Relaxed structures from a DFT study of gaseous Co(CO)(NO)(PF3); name: carbonyl(nitrosyl)(trifluorophosphine)cobalt

They can include metastable forms and fragments. An ion may have rearranged or come apart. Learned potentials proposed many of the starting structures.

The neutral form of Co(CO)(NO)(PF3) (1 C, 1 Co, 3 F, 1 N, 2 O and 1 P atoms, singlet), relaxed in ωB97X-D3(BJ):
9
pbc="F F F"
Co -0.501 -0.021 0.719
C -2.061 0.366 -0.168
O -2.989 0.695 -0.729
N 0.092 0.914 2.011
O 0.548 1.607 2.835
F 0.863 0.028 -2.127
P 0.862 -0.726 -0.759
F 2.399 -0.669 -0.483
F 0.786 -2.194 -1.299

The cation of Co(CO)(NO)(PF3) (1 C, 1 Co, 3 F, 1 N, 2 O and 1 P atoms, charge +1, doublet), relaxed in ωB97X-D3(BJ):
9
pbc="F F F"
Co -0.254 -0.79 -0.146
C -1.259 -0.92 1.529
O -1.833 -0.995 2.486
N 0.014 -1.926 -1.504
O 0.24 -2.568 -2.404
F 1.457 1.631 1.208
P 0.591 1.321 -0.026
F -0.458 2.447 0.026
F 1.501 1.801 -1.169

The anion of Co(CO)(NO)(PF3) (1 C, 1 Co, 3 F, 1 N, 2 O and 1 P atoms, charge -1, doublet), relaxed in ωB97X-D3(BJ):
9
pbc="F F F"
Co -0.367 0.382 0.597
C -1.777 0.723 -0.393
O -2.694 0.934 -1.07
N 0.027 0.753 2.215
O 0.346 0.991 3.341
F 0.262 -0.859 -2.245
P 0.759 -0.626 -0.743
F 2.229 -0.147 -1.175
F 1.214 -2.15 -0.526

The neutral form of Co(NO)(PF3) (1 Co, 3 F, 1 N, 1 O and 1 P atoms, singlet), relaxed in ωB97X-D3(BJ):
7
pbc="F F F"
Co -1.075 0.56 -0.346
N -2.189 -0.053 0.804
O -2.825 -0.564 1.654
F 1.524 -0.761 0.609
P 0.966 0.157 -0.52
F 1.544 -0.622 -1.751
F 2.054 1.283 -0.451

The cation of Co(NO)(PF3) (1 Co, 3 F, 1 N, 1 O and 1 P atoms, charge +1, doublet), relaxed in ωB97X-D3(BJ):
7
pbc="F F F"
Co -1.074 0.342 -0.177
N -2.407 -0.177 0.89
O -3.197 -0.543 1.609
F 1.936 -0.516 0.638
P 1.174 0.148 -0.515
F 1.601 -0.7 -1.72
F 1.967 1.445 -0.725

The anion of Co(NO)(PF3) (1 Co, 3 F, 1 N, 1 O and 1 P atoms, charge -1, doublet), relaxed in ωB97X-D3(BJ):
7
pbc="F F F"
Co -0.769 -0.024 0.291
N -2.409 -0.187 1.003
O -3.514 -0.297 1.483
F 2.371 -0.332 0.393
P 1.061 0.092 -0.449
F 1.533 -0.723 -1.761
F 1.728 1.471 -0.96

The neutral form of Co(CO)(PF3) (1 C, 1 Co, 3 F, 1 O and 1 P atoms, doublet), relaxed in ωB97X-D3(BJ):
7
pbc="F F F"
Co -0.824 0.051 0.257
C -2.465 -0.134 0.966
O -3.498 -0.259 1.421
F 2.291 -0.533 0.417
P 1.156 0.082 -0.466
F 1.492 -0.656 -1.804
F 1.848 1.449 -0.791

The cation of Co(CO)(PF3) (1 C, 1 Co, 3 F, 1 O and 1 P atoms, charge +1, triplet), relaxed in ωB97X-D3(BJ):
7
pbc="F F F"
Co -0.814 -0.053 0.32
C -2.63 -0.145 1.018
O -3.672 -0.196 1.419
F 2.405 -0.592 0.342
P 1.31 0.069 -0.506
F 1.535 -0.569 -1.883
F 1.866 1.485 -0.71

The anion of Co(CO)(PF3) (1 C, 1 Co, 3 F, 1 O and 1 P atoms, charge -1, singlet), relaxed in ωB97X-D3(BJ):
7
pbc="F F F"
Co -0.805 0.051 0.315
C -2.465 -0.13 0.965
O -3.546 -0.262 1.393
F 2.326 -0.508 0.421
P 1.095 0.082 -0.428
F 1.437 -0.632 -1.826
F 1.96 1.399 -0.839
